Relaxed structures from a DFT study of these cases:
- an O vacancy with added N near the interface of amorphous HfO2 on amorphous In2O3
- an O vacancy near the interface of amorphous HfO2 on amorphous In2O3

They can include metastable forms and reference structures, such as a clean host or a free molecule. Learned potentials proposed many of the starting structures, and made any amorphous part.

A periodic cell (Hf40In52NO157, charge +3, net moment 2 μB), relaxed in r2SCAN:
250
Lattice="11 0 0 0 11 0 0 0 26.2338" pbc="T T T"
O 10.834 9.501 -0.002
Hf 7.69 8.121 0.223
Hf 5.741 5.362 0.311
O 9.514 7.157 0.258
O 5.782 9.41 0.32
O 10.943 4.549 0.414
In 1.828 5.604 0.453
O 3.982 6.29 0.452
O 1.008 0.839 0.578
In 9.765 0.231 0.653
O 7.673 0.907 0.747
O 2.678 3.627 0.994
O 2.684 9.689 1.107
In 4.104 8.202 1.176
In 5.689 0.287 1.429
In 0.702 2.88 1.418
O 3.752 1.243 1.617
O 6.654 6.988 1.565
O 8.639 9.378 1.66
In 10.78 8.29 1.832
O 9.857 1.958 1.963
In 7.873 2.837 2.04
O 1.597 7.181 1.966
O 5.614 4.52 2.113
In 2.087 0.148 2.468
O 6.08 1.95 2.686
In 4.2 3.038 2.696
O 0.963 4.686 2.889
O 0.232 10.11 3.075
O 8.197 4.651 3.168
O 4.333 7.434 3.234
O 1.299 1.907 3.329
In 6.335 6.032 3.41
In 7.546 9.272 3.376
O 5.641 10.198 3.375
In 10.133 5.336 3.564
In 2.394 6.366 3.675
O 10.072 7.445 3.677
In 10.245 1.433 4.022
O 8.219 1.972 4.126
O 3.495 4.51 4.141
O 7.162 7.617 4.468
In 1.593 3.561 4.624
O 2.729 10.546 4.554
In 6.343 0.981 4.652
O 4.328 2.037 4.687
In 4.258 8.997 4.688
O 10.411 3.428 4.911
In 0.826 9.532 5.014
O 7.929 10.438 5.05
O 2.311 7.98 5.146
In 8.124 3.746 5.272
O 6.312 5.115 5.353
O 1.271 5.567 5.487
O 9.207 5.533 5.646
In 8.976 7.553 5.563
O 10.73 0.418 5.776
In 4.763 3.751 5.849
In 3.225 0.905 6.16
O 6.675 2.546 6.259
O 1.837 2.571 6.449
O 5.21 10.941 6.359
O 10.444 8.818 6.476
O 4.713 8.068 6.553
In 10.778 4.742 6.811
In 9.028 10.448 6.773
In 2.58 6.67 6.857
In 6.027 6.464 7.021
O 4.165 5.293 7.208
O 7.676 8.061 7.164
O 4.201 2.39 7.545
In 0.365 1.558 7.586
O 9.839 3.047 7.716
O 1.97 10.926 7.68
In 5.755 9.489 7.812
In 6.036 1.473 7.934
O 1.471 5.033 8.112
O 7.489 10.875 8.263
O 9.767 5.856 8.399
O 1.737 7.704 8.404
O 10.18 0.006 8.523
O 7.14 5.405 8.545
In 0.579 9.376 8.548
In 2.918 3.679 8.551
In 8.239 7.281 9.056
O 6.051 7.947 9.136
O 4.847 10.999 9.291
O 1.548 2.155 9.399
In 9.14 4.039 9.438
In 0.552 6.322 9.508
O 10.075 8.231 9.584
In 2.766 0.39 9.68
O 6.59 2.418 9.722
In 8.676 0.32 10.026
O 4.099 4.165 10.148
In 6.101 4.467 10.056
O 1.515 9.931 10.429
O 9.506 2.115 10.64
O 10.78 4.66 10.591
In 5.422 1.228 11.038
In 5.46 7.817 11.06
In 0.516 2.776 11.174
O 7.956 4.385 11.231
O 3.493 7.231 11.179
O 7.876 7.73 11.288
O 3.493 1.194 11.533
O 0.785 6.992 11.495
O 7.203 0.556 11.731
O 5.813 5.84 11.652
In 10.007 8.172 11.685
O 9.322 10.18 11.718
In 2.105 8.583 11.881
O 1.996 4.137 11.999
In 3.748 5.278 11.972
In 8.413 2.681 12.43
In 7.717 6.006 12.646
In 0.313 5.37 12.819
In 7.507 9.67 12.818
O 0.883 1.468 12.869
O 5.723 8.704 12.9
O 10.257 3.623 13.034
O 4.623 3.572 13.083
In 2.882 2.444 13.189
O 9.6 6.768 13.268
O 0.325 9.027 13.267
In 10.4 10.891 13.412
O 3.187 9.142 13.532
O 9.219 1.496 14.001
O 7.152 3.176 14.068
O 4.031 6.072 14.115
O 5.785 0.293 14.293
O 1.57 3.844 14.479
O 6.839 5.803 14.503
O 8.885 9.315 14.467
N 6.976 0.248 14.645
O 0.853 6.383 14.646
Hf 0.092 2.569 14.68
Hf 4.494 8.117 14.692
O 3.352 1.152 14.775
Hf 5.464 4.211 14.781
In 2.152 10.438 14.766
Hf 10.527 7.903 15.071
O 0.396 0.477 15.265
Hf 2.49 5.484 15.515
O 6.33 8.389 15.451
Hf 8.001 2.206 15.688
O 9.589 3.556 15.694
O 1.209 8.809 15.713
O 3.657 3.844 15.935
O 3.821 9.761 16.091
O 5.928 2.513 16.227
O 9.199 6.45 16.173
Hf 4.691 0.689 16.272
O 3.406 7.213 16.287
Hf 7.154 6.768 16.357
Hf 8.092 9.883 16.375
O 9.052 0.697 16.554
O 0.799 2.456 16.702
O 5.719 5.33 16.658
O 9.915 9.061 16.843
O 6.299 10.764 17.214
Hf 9.351 4.73 17.32
O 1.776 5.077 17.355
Hf 2.313 8.545 17.374
Hf 0.028 0.775 17.467
O 8.003 3.21 17.543
O 7.52 8.348 17.623
O 3.468 1.158 17.672
Hf 2.51 3.143 17.667
Hf 6.209 3.987 18.02
O 1.336 10.328 17.986
O 0.734 7.452 18.078
O 7.638 5.63 18.216
O 4.382 3.373 18.544
O 10.609 4.485 18.769
O 8.514 10.268 18.779
Hf 10.097 8.618 18.898
O 9.966 1.608 19.023
O 1.405 1.655 19.016
Hf 6.543 9.739 19.004
O 3.181 9.075 19.194
Hf 1.22 5.833 19.347
Hf 2.837 0.154 19.448
O 5.81 7.951 19.443
O 2.104 3.892 19.617
O 3.155 6.277 19.554
O 9.019 7.273 19.838
O 4.96 10.853 19.765
O 6.096 4.5 20.044
Hf 0.171 2.945 20.145
Hf 7.117 6.454 20.182
O 10.507 9.977 20.306
Hf 8.893 0.577 20.423
Hf 4.07 3.679 20.517
O 0.435 7.495 20.546
Hf 4.009 7.683 20.52
O 7.181 1.821 20.579
O 3.606 1.708 20.806
O 7.142 10.262 20.998
O 0.26 4.937 21.157
O 8.404 5.158 21.237
O 1.907 10.744 21.257
O 9.54 2.488 21.355
Hf 5.585 0.796 21.475
O 5.451 6.623 21.462
Hf 7.433 3.508 21.824
Hf 9.866 6.547 21.821
Hf 0.827 9.102 21.766
O 1.049 2.477 21.989
O 3.156 4.714 21.962
O 7.773 7.591 21.973
O 2.747 8.09 22.031
O 5.35 2.867 22.106
O 9.263 0.138 22.383
O 9.981 8.531 22.625
O 4.248 10.929 22.707
Hf 2.45 1.088 22.829
Hf 8.002 9.565 22.875
Hf 1.286 4.452 22.99
O 0.669 6.502 23.121
O 6.428 4.796 23.177
Hf 10.192 1.792 23.3
Hf 6.419 6.822 23.34
O 6.765 0.33 23.54
O 8.169 2.807 23.53
Hf 4.41 4.405 23.603
O 6.105 8.852 23.591
O 0.782 0.611 23.842
O 2.973 2.828 23.809
O 1.132 9.053 23.835
O 9.25 6.264 23.871
O 4.493 6.453 23.876
O 10.727 3.669 23.99
Hf 2.583 7.316 23.989
O 2.46 5.222 24.496
Hf 4.996 10.309 24.517
Hf 10.437 7.873 24.673
O 3.119 0.433 24.841
O 8.541 8.998 24.775
O 3.493 8.892 24.979
O 9.318 1.163 25.052
Hf 7.374 1.769 25.09
In 9.372 4.741 25.317
O 6.877 6.58 25.337
O 4.992 3.82 25.461
Hf 1.714 10.15 25.54
O 5.451 1.077 25.615
O 1.23 7.321 25.581
In 3.538 2.23 25.876
O 7.73 3.694 26.22

A periodic cell (Hf40In52NO157, charge +1), relaxed in r2SCAN:
250
Lattice="11 0 0 0 11 0 0 0 26.2338" pbc="T T T"
Hf 7.711 8.119 0.202
Hf 5.73 5.369 0.294
O 9.529 7.161 0.262
O 5.796 9.423 0.328
O 10.957 4.567 0.405
In 1.839 5.63 0.442
O 3.986 6.312 0.478
In 9.792 0.236 0.641
O 1.018 0.84 0.581
O 7.691 0.907 0.754
O 2.693 3.643 0.984
O 2.713 9.678 1.101
In 4.16 8.216 1.226
In 5.7 0.303 1.43
In 0.722 2.896 1.402
O 3.76 1.252 1.616
O 6.648 7.021 1.583
O 8.649 9.377 1.649
In 10.768 8.298 1.831
O 9.87 1.982 1.94
In 7.883 2.842 2.039
O 1.571 7.183 1.981
O 5.627 4.517 2.095
In 2.094 0.145 2.449
O 6.097 1.958 2.696
In 4.209 3.035 2.692
O 0.973 4.7 2.886
O 0.226 10.12 3.067
O 8.217 4.641 3.174
O 1.323 1.926 3.308
O 4.323 7.464 3.276
In 7.521 9.219 3.334
O 5.648 10.19 3.342
In 6.396 5.978 3.404
In 10.141 5.348 3.565
In 2.412 6.392 3.681
O 10.012 7.453 3.667
In 10.276 1.448 3.977
O 8.243 1.953 4.133
O 3.516 4.496 4.134
O 7.107 7.6 4.477
O 2.717 10.551 4.516
In 6.359 0.939 4.647
In 1.602 3.581 4.619
O 4.355 1.992 4.679
In 4.278 9.026 4.758
O 10.423 3.455 4.883
In 0.821 9.558 5.02
O 7.926 10.382 5.022
O 2.301 8.014 5.164
In 8.185 3.691 5.339
O 6.358 5.024 5.342
O 1.302 5.598 5.472
In 8.928 7.585 5.565
O 10.745 0.45 5.729
O 9.195 5.559 5.659
In 4.791 3.685 5.84
In 3.229 0.862 6.148
O 6.711 2.438 6.285
O 5.151 10.751 6.268
O 1.875 2.562 6.417
O 10.389 8.852 6.461
O 4.645 7.959 6.615
In 9.024 10.53 6.737
In 10.797 4.866 6.811
In 2.651 6.699 6.862
In 6.044 6.383 6.999
O 4.192 5.228 7.171
O 7.573 7.971 7.151
In 0.377 1.618 7.548
O 4.225 2.309 7.519
O 9.82 3.148 7.614
O 1.966 10.884 7.64
In 5.72 9.422 7.863
In 6.058 1.422 8.002
O 1.547 4.998 8.044
O 7.484 10.815 8.257
O 10.208 0.11 8.418
O 1.632 7.682 8.368
In 2.959 3.614 8.535
O 7.2 5.324 8.504
O 9.865 6.017 8.462
In 0.491 9.371 8.546
In 8.215 7.282 9.054
O 6.028 7.931 9.236
O 4.847 10.973 9.287
O 1.565 2.127 9.354
In 9.125 4.031 9.386
In 0.712 6.171 9.528
In 2.76 0.334 9.649
O 9.668 8.806 9.607
O 6.428 2.459 9.741
In 8.795 0.002 10.055
O 4.066 4.341 10.072
In 6.093 4.505 10.057
O 1.484 9.894 10.4
O 9.517 1.939 10.546
O 10.822 4.524 10.478
In 5.373 1.261 11.125
In 0.491 2.657 11.169
O 7.971 4.277 11.155
O 7.934 7.305 11.171
In 5.581 7.756 11.213
O 3.53 7.253 11.28
O 0.644 7.019 11.39
O 3.424 1.212 11.493
In 9.821 8.143 11.684
O 7.188 0.686 11.75
O 5.814 5.737 11.756
O 1.982 4.117 11.944
In 2.046 8.556 11.908
In 3.73 5.257 11.994
O 9.065 10.092 11.977
In 8.383 2.535 12.31
In 7.779 5.765 12.705
In 0.317 5.301 12.753
O 0.871 1.403 12.866
O 10.241 3.564 12.927
O 5.855 8.65 13.03
O 4.583 3.537 13.088
In 2.852 2.409 13.242
O 0.257 8.958 13.18
O 9.613 6.684 13.281
In 7.303 10.094 13.285
O 3.149 9.141 13.548
In 10.371 10.817 13.491
O 7.195 3.395 13.925
O 9.223 1.498 13.955
O 4.08 6.044 14.145
O 5.6 0.392 14.236
O 1.523 3.841 14.443
O 0.946 6.403 14.458
O 6.908 5.915 14.566
Hf 0.049 2.547 14.679
Hf 5.442 4.323 14.747
Hf 4.494 8.15 14.737
O 8.933 9.252 14.711
O 3.224 1.206 14.893
In 2.156 10.447 14.851
N 6.95 0.387 14.952
Hf 10.52 7.797 14.951
O 0.357 0.461 15.256
Hf 7.908 2.271 15.543
Hf 2.464 5.477 15.502
O 9.605 3.65 15.6
O 6.241 8.428 15.689
O 1.103 8.771 15.69
O 3.638 3.882 15.897
Hf 4.892 0.645 16.125
O 3.821 9.74 16.072
O 5.904 2.674 16.159
O 9.322 6.521 16.207
O 3.337 7.219 16.258
Hf 7.214 6.854 16.389
Hf 8.086 10.104 16.504
O 9.018 0.907 16.565
O 0.762 2.426 16.688
O 5.711 5.444 16.65
O 10.094 9.698 17.131
Hf 9.384 4.715 17.271
O 1.712 5.076 17.32
Hf 2.253 8.539 17.352
O 6.197 10.666 17.416
Hf 10.985 0.665 17.45
O 7.988 3.269 17.461
Hf 2.524 3.056 17.589
O 3.639 1.221 17.657
O 7.915 8.383 17.682
O 1.592 10.43 17.794
Hf 6.202 4.056 17.952
O 0.644 7.492 18.1
O 7.665 5.664 18.196
O 4.36 3.514 18.5
O 10.577 4.457 18.785
Hf 9.954 8.63 18.837
O 8.365 10.419 18.874
O 1.427 1.613 18.998
O 9.991 1.576 19.054
Hf 6.506 9.701 19.114
O 3.16 9.025 19.167
Hf 2.898 0.163 19.328
Hf 1.186 5.812 19.319
O 5.83 7.838 19.314
O 2.084 3.862 19.574
O 3.134 6.225 19.558
O 9.021 7.213 19.91
O 4.93 10.753 19.884
O 6.126 4.486 20.036
Hf 0.195 2.914 20.112
Hf 7.136 6.41 20.175
O 10.502 9.938 20.236
Hf 8.874 0.62 20.447
Hf 4.055 3.697 20.467
Hf 4.003 7.656 20.463
O 7.166 1.819 20.614
O 0.473 7.439 20.589
O 3.653 1.728 20.76
O 7.099 10.257 21.102
O 0.271 4.915 21.161
O 1.935 10.743 21.215
O 8.407 5.146 21.282
O 9.542 2.506 21.368
Hf 5.567 0.809 21.504
O 5.465 6.656 21.454
Hf 0.841 9.099 21.701
Hf 7.428 3.51 21.837
Hf 9.887 6.537 21.808
O 1.054 2.459 21.984
O 3.157 4.714 21.953
O 7.774 7.607 21.999
O 2.776 8.073 22.002
O 5.342 2.89 22.13
O 9.292 0.127 22.391
O 10.003 8.527 22.615
O 4.254 10.948 22.744
Hf 2.438 1.064 22.803
Hf 8.022 9.558 22.883
Hf 1.297 4.441 22.98
O 6.438 4.805 23.193
O 0.676 6.481 23.151
Hf 10.205 1.792 23.291
Hf 6.419 6.829 23.331
O 8.179 2.816 23.548
O 6.783 0.336 23.592
Hf 4.417 4.39 23.578
O 6.134 8.851 23.656
O 0.79 0.603 23.839
O 2.974 2.815 23.796
O 1.155 9.048 23.794
O 9.261 6.27 23.886
O 4.499 6.445 23.874
O 10.746 3.658 23.997
Hf 2.599 7.313 23.956
O 2.47 5.219 24.496
Hf 5.009 10.315 24.54
Hf 10.461 7.867 24.653
O 8.583 9.008 24.789
O 3.118 0.428 24.862
O 3.509 8.89 24.953
O 9.335 1.171 25.055
Hf 7.388 1.762 25.093
In 9.38 4.728 25.302
O 6.884 6.578 25.345
O 4.986 3.832 25.457
Hf 1.739 10.109 25.523
O 5.452 1.098 25.634
O 1.264 7.361 25.578
In 3.532 2.233 25.863
O 7.739 3.701 26.228
O 10.856 9.503 26.23

A periodic cell (Hf40In52NO157, charge +4, net moment 1 μB), relaxed in HSE06:
250
Lattice="11 0 0 0 11 0 0 0 26.2338" pbc="T T T"
O 10.87 9.517 0.006
Hf 7.713 8.164 0.234
Hf 5.589 5.519 0.326
O 9.518 7.194 0.279
O 5.809 9.487 0.265
O 10.998 4.554 0.394
In 1.805 5.673 0.543
O 3.886 6.468 0.494
O 1.042 0.851 0.581
In 9.821 0.258 0.651
O 7.723 0.904 0.743
O 2.706 3.684 0.985
O 2.761 9.7 1.123
In 5.72 0.368 1.398
In 0.75 2.909 1.43
In 4.272 8.309 1.364
O 3.774 1.297 1.597
O 6.499 7.159 1.591
O 8.653 9.378 1.665
O 9.896 1.984 1.944
In 10.743 8.322 1.887
In 7.926 2.861 2.038
O 5.577 4.628 2.095
O 1.502 7.183 2.053
In 2.112 0.163 2.472
O 6.107 2.033 2.652
In 4.216 3.081 2.686
O 0.948 4.691 2.91
O 0.238 10.122 3.053
O 8.207 4.685 3.162
O 5.632 10.217 3.235
O 1.323 1.936 3.315
In 7.494 9.274 3.333
In 6.384 6.024 3.431
O 4.278 7.51 3.352
In 10.14 5.352 3.605
In 2.378 6.423 3.743
O 10.03 7.439 3.709
In 10.268 1.498 3.995
O 8.238 2.014 4.107
O 3.492 4.511 4.132
O 7.157 7.631 4.433
O 2.674 10.56 4.519
In 6.33 0.97 4.6
In 1.608 3.579 4.634
O 4.348 2.019 4.656
In 4.227 9.05 4.818
O 10.429 3.457 4.927
In 0.787 9.562 5.006
O 7.894 10.463 4.963
O 2.244 8.027 5.226
In 8.12 3.739 5.293
O 6.327 5.075 5.379
O 1.312 5.574 5.526
In 8.915 7.545 5.571
O 10.725 0.457 5.714
O 9.202 5.527 5.691
In 4.775 3.709 5.819
In 3.228 0.866 6.13
O 5.09 10.679 6.135
O 6.689 2.452 6.247
O 1.862 2.547 6.438
O 10.351 8.86 6.448
O 4.609 7.924 6.619
In 9.013 10.55 6.659
In 10.797 4.786 6.825
In 2.615 6.706 6.905
O 4.129 5.2 7.182
In 5.967 6.341 7.151
O 7.572 7.865 7.16
O 4.235 2.319 7.492
In 0.371 1.567 7.568
O 1.913 10.883 7.63
O 9.887 3.107 7.739
In 5.71 9.387 7.809
In 6.065 1.433 7.958
O 1.502 4.976 8.122
O 7.439 10.787 8.077
O 10.161 0.051 8.41
In 2.943 3.598 8.49
O 9.852 5.947 8.482
O 1.61 7.65 8.462
In 0.465 9.348 8.522
O 7.214 5.178 8.607
In 8.242 7.201 9.022
O 4.768 10.93 9.037
O 5.889 7.707 9.069
O 1.564 2.106 9.396
In 9.08 4.028 9.421
In 2.764 0.32 9.591
In 0.632 6.146 9.569
O 9.689 8.718 9.648
O 6.492 2.266 9.806
O 4.088 4.351 10.014
In 8.703 10.819 9.962
In 6.113 4.332 10.157
O 1.496 9.875 10.379
O 10.74 4.544 10.605
O 9.441 1.817 10.662
O 6.777 10.036 10.857
In 5.587 0.776 10.996
In 0.42 2.636 11.144
O 7.963 7.22 11.141
In 5.83 7.857 11.073
O 7.95 4.234 11.261
O 3.604 1.014 11.412
O 0.648 6.997 11.481
In 9.766 8.159 11.734
O 5.801 5.762 11.751
O 1.993 4.002 11.939
In 3.737 5.147 11.904
O 3.69 7.327 11.9
In 1.984 8.589 11.875
O 9.153 10.21 11.975
In 8.337 2.522 12.356
O 6.785 1.127 12.72
In 0.255 5.31 12.817
In 7.676 5.771 12.814
O 0.911 1.411 12.905
In 2.999 2.269 12.982
O 10.24 3.541 13.019
O 5.934 8.537 13.021
In 7.251 10.117 13.027
O 4.68 3.455 13.105
O 0.159 8.966 13.31
O 9.492 6.741 13.361
O 3.053 9.167 13.542
In 10.335 10.893 13.508
Hf 4.389 7.692 13.999
O 9.145 1.564 14.107
O 3.832 5.706 14.054
O 7.372 3.931 14.187
O 1.545 3.915 14.426
Hf 0.168 2.583 14.65
O 6.324 6.423 14.57
O 8.697 9.56 14.628
O 3.488 1.096 14.7
O 0.757 6.393 14.693
Hf 5.347 4.321 14.769
In 2.187 10.494 14.803
O 5.763 10.358 15.011
Hf 10.489 7.929 15.054
O 0.412 0.486 15.28
N 4.973 9.374 15.38
Hf 2.382 5.441 15.534
Hf 8.136 2.535 15.611
O 1.185 8.892 15.738
O 9.773 3.721 15.756
O 6.059 2.615 16.007
O 3.653 3.794 15.984
O 3.344 7.282 15.989
Hf 4.867 0.966 16.24
O 9.069 6.507 16.157
O 4.055 9.86 16.256
Hf 7.083 6.802 16.424
O 9.135 0.956 16.593
Hf 8.261 10.144 16.552
O 0.944 2.472 16.658
O 5.712 5.305 16.713
O 9.865 8.989 16.916
O 6.964 8.619 17.099
Hf 2.323 8.465 17.326
O 6.431 0.157 17.368
Hf 9.403 4.865 17.373
O 1.841 5.085 17.418
Hf 0.138 0.861 17.491
O 8.064 3.361 17.533
O 3.522 1.134 17.625
Hf 2.593 3.144 17.706
O 1.337 10.295 18.005
Hf 6.278 4.064 18.111
O 0.783 7.415 18.076
O 7.629 5.759 18.229
O 4.496 3.317 18.569
O 8.521 10.172 18.743
O 10.669 4.521 18.79
O 10.041 1.601 19.047
O 1.477 1.686 18.998
Hf 10.242 8.652 18.977
Hf 6.481 9.84 18.978
O 3.267 9.09 19.077
Hf 2.888 0.15 19.434
Hf 1.3 5.837 19.402
O 5.91 7.99 19.402
O 3.21 6.369 19.537
O 2.189 3.91 19.646
O 9.009 7.376 19.773
O 4.96 10.825 19.861
O 6.127 4.58 20.088
Hf 0.224 2.968 20.171
Hf 7.156 6.535 20.271
Hf 8.925 0.592 20.433
O 10.53 10.037 20.366
O 0.452 7.549 20.547
Hf 4.06 7.773 20.512
O 7.216 1.859 20.579
Hf 4.13 3.655 20.552
O 3.649 1.712 20.821
O 7.197 10.29 20.958
O 0.328 4.957 21.162
O 8.485 5.185 21.213
O 1.971 10.738 21.231
O 9.591 2.489 21.348
O 5.484 6.768 21.498
Hf 5.661 0.809 21.558
Hf 7.488 3.543 21.831
Hf 0.876 9.139 21.828
Hf 9.921 6.566 21.877
O 1.109 2.505 21.977
O 3.232 4.74 21.958
O 7.84 7.587 22.014
O 2.772 8.107 22.019
O 5.406 2.878 22.129
O 9.266 0.169 22.38
O 10.019 8.551 22.657
O 4.268 10.957 22.722
Hf 2.503 1.109 22.825
Hf 8.031 9.594 22.882
Hf 1.35 4.464 23.007
O 6.462 4.854 23.12
O 0.718 6.517 23.107
Hf 10.234 1.798 23.301
Hf 6.455 6.864 23.402
O 6.775 0.355 23.476
O 8.211 2.822 23.519
Hf 4.452 4.434 23.617
O 6.141 8.889 23.578
O 0.817 0.598 23.767
O 3.014 2.859 23.804
O 9.312 6.268 23.899
O 1.162 9.052 23.869
O 10.778 3.674 23.971
O 4.555 6.47 23.955
Hf 2.614 7.335 24.022
O 2.516 5.248 24.48
Hf 5.016 10.332 24.539
Hf 10.465 7.907 24.718
O 8.545 9.009 24.777
O 3.139 0.481 24.861
O 3.512 8.953 24.925
O 9.365 1.143 25.029
Hf 7.441 1.803 25.116
In 9.436 4.726 25.316
O 6.904 6.581 25.39
O 5.017 3.904 25.487
O 5.498 1.141 25.58
O 1.249 7.318 25.586
Hf 1.778 10.157 25.585
In 3.573 2.279 25.881
O 7.874 3.611 26.199

A periodic cell (Hf40In52NO157, charge +3, net moment 2 μB), relaxed in HSE06:
250
Lattice="11 0 0 0 11 0 0 0 26.2338" pbc="T T T"
O 10.851 9.52 0.007
Hf 7.704 8.142 0.221
Hf 5.616 5.476 0.319
O 9.511 7.194 0.291
O 5.773 9.467 0.305
O 10.961 4.561 0.401
In 1.797 5.655 0.483
O 3.901 6.415 0.497
O 1.013 0.863 0.587
In 9.795 0.249 0.651
O 7.696 0.902 0.758
O 2.682 3.67 0.991
O 2.707 9.703 1.11
In 4.19 8.29 1.29
In 5.695 0.352 1.411
In 0.721 2.909 1.414
O 3.755 1.29 1.615
O 6.548 7.1 1.588
O 8.632 9.381 1.664
O 9.87 1.986 1.948
In 10.74 8.317 1.854
In 7.898 2.854 2.028
O 1.497 7.168 2.019
O 5.586 4.595 2.103
In 2.08 0.17 2.449
O 6.093 2.015 2.67
In 4.205 3.076 2.682
O 0.937 4.691 2.909
O 0.218 10.124 3.053
O 8.21 4.671 3.173
O 1.302 1.942 3.317
O 4.272 7.525 3.306
In 7.481 9.269 3.326
O 5.624 10.229 3.283
In 6.401 6.014 3.409
In 10.135 5.37 3.583
In 2.387 6.422 3.699
O 10.027 7.454 3.703
In 10.26 1.506 3.986
O 8.228 2.002 4.124
O 3.489 4.516 4.132
O 7.14 7.628 4.437
O 2.665 10.574 4.514
In 6.329 0.973 4.608
In 1.597 3.591 4.622
O 4.349 2.027 4.67
In 4.231 9.064 4.774
O 10.413 3.475 4.934
In 0.788 9.565 4.988
O 7.879 10.44 4.984
O 2.263 8.036 5.182
In 8.134 3.742 5.288
O 6.33 5.07 5.363
O 1.308 5.596 5.501
In 8.911 7.58 5.562
O 10.714 0.486 5.718
O 9.185 5.559 5.697
In 4.769 3.718 5.819
In 3.217 0.877 6.124
O 5.082 10.701 6.151
O 6.695 2.475 6.269
O 1.871 2.561 6.42
O 10.345 8.897 6.435
O 4.629 7.933 6.61
In 9.008 10.586 6.668
In 10.79 4.838 6.805
In 2.641 6.716 6.852
In 6.007 6.355 7.087
O 7.555 7.898 7.148
O 4.158 5.221 7.189
In 0.363 1.616 7.539
O 4.235 2.327 7.508
O 1.895 10.91 7.62
O 9.871 3.16 7.723
In 5.724 9.411 7.772
In 6.064 1.457 7.969
O 1.517 4.975 8.071
O 7.432 10.828 8.093
O 1.579 7.678 8.336
O 10.155 0.116 8.419
In 2.963 3.621 8.52
O 9.825 6.028 8.522
In 0.457 9.378 8.482
O 7.187 5.271 8.633
In 8.175 7.313 9.076
O 4.724 10.921 9.058
O 6.012 7.873 9.16
O 1.552 2.129 9.376
In 9.113 4.124 9.397
In 0.699 6.175 9.505
In 2.7 0.332 9.598
O 9.669 8.763 9.578
O 6.48 2.253 9.871
In 8.723 10.965 9.992
O 4.089 4.271 10.079
In 6.105 4.323 10.148
O 1.477 9.86 10.37
O 10.803 4.543 10.544
O 9.418 1.903 10.707
In 5.442 0.766 10.931
O 6.897 10.405 11.015
In 0.474 2.654 11.15
In 5.463 7.746 11.094
O 8.006 4.36 11.226
O 3.476 7.198 11.248
O 7.902 7.602 11.33
O 3.543 1.084 11.444
O 0.711 7.024 11.368
In 9.989 8.206 11.609
O 5.823 5.759 11.681
O 1.999 4.095 11.943
In 2.093 8.583 11.882
O 9.274 10.191 11.938
In 3.755 5.221 11.981
In 8.527 2.734 12.446
In 0.354 5.329 12.692
In 7.729 5.938 12.675
In 7.502 9.412 12.824
O 0.918 1.434 12.859
O 10.33 3.609 13.03
O 5.746 8.422 13.033
In 2.933 2.346 13.118
O 4.589 3.569 13.125
O 9.648 6.742 13.206
O 0.31 8.974 13.212
O 6.589 0.371 13.54
In 10.409 10.867 13.504
O 3.172 9.096 13.551
O 9.217 1.51 14.026
O 7.187 3.27 14.007
O 4.095 6.005 14.178
O 1.657 3.756 14.463
O 0.942 6.331 14.471
O 3.578 1.032 14.647
O 6.951 5.837 14.563
O 8.855 9.274 14.622
Hf 0.143 2.559 14.708
Hf 4.484 8.058 14.745
N 6.693 0.474 14.753
Hf 5.461 4.273 14.788
In 2.218 10.407 14.833
Hf 10.591 7.77 14.905
O 0.471 0.463 15.237
Hf 2.497 5.425 15.516
Hf 8.022 2.346 15.667
O 9.653 3.644 15.675
O 6.232 8.361 15.664
O 1.139 8.752 15.705
O 3.688 3.854 15.975
O 3.843 9.755 16.101
O 5.968 2.615 16.242
O 9.342 6.535 16.179
Hf 4.779 0.671 16.26
O 3.317 7.198 16.277
Hf 7.229 6.824 16.385
Hf 8.218 10.022 16.503
O 9.042 0.871 16.552
O 0.818 2.401 16.702
O 5.745 5.408 16.658
O 10.131 9.674 17.131
Hf 9.415 4.779 17.324
O 1.718 5.056 17.33
O 6.326 10.724 17.251
Hf 2.265 8.525 17.402
Hf 0.037 0.675 17.495
O 8.037 3.307 17.525
O 3.589 1.214 17.654
Hf 2.515 3.124 17.68
O 7.923 8.372 17.655
O 1.586 10.414 17.873
Hf 6.217 4.053 18.003
O 0.657 7.487 18.124
O 7.681 5.684 18.205
O 4.391 3.447 18.554
O 10.611 4.474 18.804
Hf 9.992 8.624 18.899
O 8.392 10.402 18.861
O 1.458 1.646 19.015
O 10.028 1.567 19.061
Hf 6.509 9.758 19.063
O 3.216 9.063 19.186
Hf 2.886 0.158 19.429
Hf 1.197 5.835 19.379
O 5.859 7.909 19.358
O 3.125 6.309 19.524
O 2.111 3.899 19.619
O 4.977 10.861 19.803
O 9.013 7.24 19.926
O 6.124 4.516 20.05
Hf 0.206 2.928 20.154
Hf 7.135 6.446 20.22
O 10.51 9.953 20.265
Hf 8.883 0.622 20.454
Hf 4.088 3.674 20.525
Hf 4.013 7.679 20.502
O 7.185 1.832 20.623
O 0.441 7.464 20.596
O 3.635 1.716 20.818
O 7.106 10.253 21.059
O 0.28 4.925 21.174
O 1.927 10.738 21.234
O 8.414 5.154 21.282
O 9.564 2.49 21.368
Hf 5.605 0.802 21.536
O 5.465 6.681 21.474
Hf 0.834 9.098 21.756
Hf 7.435 3.521 21.857
Hf 9.879 6.542 21.853
O 1.072 2.473 21.995
O 3.181 4.729 21.961
O 7.778 7.592 22.026
O 2.754 8.077 22.015
O 5.36 2.882 22.132
O 9.28 0.127 22.387
O 9.991 8.527 22.64
O 4.245 10.936 22.726
Hf 2.465 1.087 22.825
Hf 8.007 9.566 22.89
Hf 1.308 4.451 23.001
O 0.68 6.49 23.144
O 6.426 4.816 23.184
Hf 10.212 1.78 23.303
Hf 6.417 6.839 23.373
O 6.757 0.347 23.536
O 8.193 2.808 23.543
Hf 4.413 4.413 23.613
O 6.123 8.864 23.639
O 0.804 0.6 23.828
O 2.983 2.838 23.81
O 1.135 9.046 23.828
O 9.275 6.261 23.919
O 4.505 6.458 23.921
O 10.755 3.649 23.993
Hf 2.583 7.326 23.994
O 2.474 5.234 24.498
Hf 4.997 10.324 24.543
Hf 10.446 7.882 24.69
O 8.553 9.004 24.79
O 3.127 0.464 24.865
O 3.482 8.934 24.937
O 9.338 1.137 25.044
Hf 7.409 1.772 25.109
In 9.4 4.701 25.301
O 6.872 6.583 25.375
O 4.977 3.884 25.494
Hf 1.736 10.147 25.538
O 5.465 1.125 25.613
O 1.239 7.344 25.588
In 3.542 2.263 25.879
O 7.818 3.627 26.213
